Relaxed surfaces of CBPSi (P3m1)

Miller indices refer to the conventional cell with roughly a = 3.1 Å, c = 5.2 Å. A slab's termination, or an adsorbate's site, needn't be the most stable one. Unless it was free, the lattice is the bulk crystal's, which may come from another functional.

A (10-10) slab (6 B, 6 C, 6 P and 6 Si atoms), relaxed in r2SCAN with the first 8 atoms held:
24
Lattice="3.1333 0 0 0 5.2889 0 0 0 28.192" pbc="T T F"
C 1.567 0.013 12.287
B 1.567 1.708 12.287
P 0 2.439 13.192
Si 0 4.729 13.192
C 0 0.013 15.001
B 0 1.708 15.001
P 1.567 2.439 15.905
Si 1.567 4.729 15.905
C 1.567 0.077 7.051
B 1.567 1.528 7.107
P 0 2.464 7.689
Si 0 4.736 7.728
B 0 1.675 9.544
C 0 0.018 9.595
P 1.567 2.443 10.466
Si 1.567 4.737 10.471
C 1.567 0.02 17.718
B 1.567 1.713 17.725
Si 0 4.702 18.592
P 0 2.419 18.655
C 0 0.038 20.462
B 0 1.715 20.488
Si 1.567 4.517 21.033
P 1.567 2.377 21.477

A (11-20) slab (7 B, 7 C, 7 P and 7 Si atoms), relaxed in r2SCAN:
28
Lattice="5.2889 0 0 0 5.427 0 0 0 23.1199" pbc="T T F"
P 2.429 1.742 6.634
C 0.126 3.531 7.009
B 1.606 3.432 7.084
Si 4.545 1.994 7.158
C 0.043 0.893 8.429
B 1.716 0.928 8.354
P 2.464 4.549 8.376
Si 4.749 4.528 8.418
P 2.45 1.822 9.961
Si 4.743 1.832 10.015
C 0.033 3.637 10.01
B 1.718 3.642 9.984
C 0.036 0.914 11.56
B 1.729 0.93 11.56
P 2.457 4.543 11.56
Si 4.748 4.534 11.56
Si 4.743 1.832 13.105
C 0.033 3.637 13.11
B 1.718 3.642 13.135
P 2.45 1.822 13.159
C 0.043 0.893 14.691
P 2.464 4.549 14.744
Si 4.749 4.528 14.702
B 1.716 0.928 14.766
Si 4.545 1.994 15.962
B 1.606 3.432 16.036
C 0.126 3.531 16.111
P 2.429 1.742 16.486

A (01-12) slab (14 B, 14 C, 14 P and 14 Si atoms), relaxed in r2SCAN with the first 20 atoms held:
56
Lattice="6.2666 0 0 3.1333 7.5779 0 0 0 26.2971" pbc="T T F"
P 3.133 0.694 10.756
P 6.267 0.694 10.756
Si 4.7 4.73 11.01
Si 7.833 4.73 11.01
C 1.567 3.035 11.862
C 4.7 3.035 11.862
B 3.133 7.486 12.542
B 6.267 7.486 12.542
P 4.7 6.328 12.649
P 7.833 6.328 12.649
Si 3.133 2.787 12.903
Si 6.267 2.787 12.903
C 3.133 1.091 13.756
C 6.267 1.091 13.756
B 4.7 5.543 14.435
B 7.833 5.543 14.435
P 3.133 4.385 14.543
P 6.267 4.385 14.543
Si 1.567 0.844 14.797
Si 4.7 0.844 14.797
P 3.133 4.564 6.771
P 6.267 4.569 6.791
Si 1.372 0.977 7.162
Si 4.895 0.977 7.162
B 4.694 5.616 7.242
B 7.839 5.616 7.242
C 4.696 6.889 8.134
C 7.837 6.889 8.134
B 3.133 3.832 8.686
B 6.267 3.853 8.705
P 1.557 2.623 8.816
P 4.71 2.623 8.816
Si 6.267 6.676 9.143
Si 3.133 6.654 9.157
C 3.133 4.942 9.961
C 6.267 4.967 9.967
B 1.567 1.881 10.632
B 4.7 1.881 10.632
C 4.689 6.743 15.643
C 7.844 6.743 15.643
B 3.133 3.492 16.332
B 6.267 3.608 16.282
P 1.532 2.359 16.488
P 4.735 2.359 16.488
Si 3.133 6.506 16.727
Si 6.267 6.694 16.718
C 6.267 4.98 17.401
C 3.133 4.7 17.55
B 1.424 1.467 18.333
B 4.843 1.467 18.333
Si 4.814 4.313 18.275
Si 7.719 4.313 18.275
P 6.267 0.136 18.56
P 3.133 0.515 18.591
C 5.569 2.762 19.002
C 6.964 2.762 19.002

A (11-21) slab (7 B, 7 C, 7 P and 7 Si atoms), relaxed in r2SCAN with the first 12 atoms held:
28
Lattice="5.427 0 0 2.7135 5.5161 0 0 0 23.5846" pbc="T T F"
Si 6.332 3.199 9.864
C 4.523 3.749 10.027
B 4.523 5.374 10.508
P 3.618 0.559 10.716
Si 3.618 2.754 11.366
C 1.809 3.304 11.529
B 7.236 4.929 12.011
P 0.905 0.114 12.218
Si 6.332 2.309 12.869
C 4.523 2.859 13.031
B 4.523 4.484 13.513
P 6.332 5.185 13.72
Si 6.347 4.693 7.016
C 4.544 4.73 7.175
P 3.663 1.468 7.526
B 1.945 0.607 7.657
Si 3.646 3.666 8.344
C 7.274 4.211 8.571
B 4.534 0.319 8.998
P 0.903 1.036 9.2
Si 3.583 1.852 14.33
C 1.828 2.434 14.453
B 7.249 3.99 15.071
P 3.669 4.775 15.326
Si 0.82 1.605 15.847
C 4.474 2.001 15.888
B 4.685 3.422 16.266
P 6.493 3.649 16.916
